Relaxed structures from a DFT study of gaseous In(vinyl)2; name: divinylindium

They can include metastable forms and fragments. An ion may have rearranged or come apart. Learned potentials proposed many of the starting structures.

The neutral form of In(vinyl)2 (4 C, 6 H and 1 In atoms, doublet), relaxed in ωB97X-D3(BJ):
11
pbc="F F F"
In -1.614 0.842 -0.393
C 1.405 1.186 -0.671
C 0.292 1.871 -0.41
H 1.399 0.109 -0.83
H 2.381 1.666 -0.743
H 0.371 2.948 -0.273
C -0.471 -1.673 0.901
C -1.469 -1.258 0.121
H -0.381 -2.708 1.23
H 0.307 -0.999 1.254
H -2.219 -1.984 -0.186

The cation of In(vinyl)2 (4 C, 6 H and 1 In atoms, charge +1, singlet), relaxed in ωB97X-D3(BJ):
11
pbc="F F F"
In -0.088 0.449 0.047
C -1.936 -0.956 1.921
C -1.068 0.05 1.816
H -2.445 -1.15 2.862
H -2.185 -1.626 1.104
H -0.859 0.689 2.669
C 2.076 0.244 -1.996
C 0.9 0.81 -1.726
H 2.588 -0.436 -1.321
H 2.583 0.446 -2.935
H 0.434 1.482 -2.441

The anion of In(vinyl)2 (4 C, 6 H and 1 In atoms, charge -1, singlet), relaxed in ωB97X-D3(BJ):
11
pbc="F F F"
In 0.899 -0.843 0.576
C -1.859 -0.725 2.197
C -1.229 -0.229 1.127
H -2.88 -0.456 2.492
H -1.369 -1.449 2.853
H -1.82 0.489 0.54
C 2.057 0.532 -2.072
C 0.978 0.477 -1.284
H 2.132 1.152 -2.973
H 2.948 -0.06 -1.849
H 0.142 1.113 -1.607
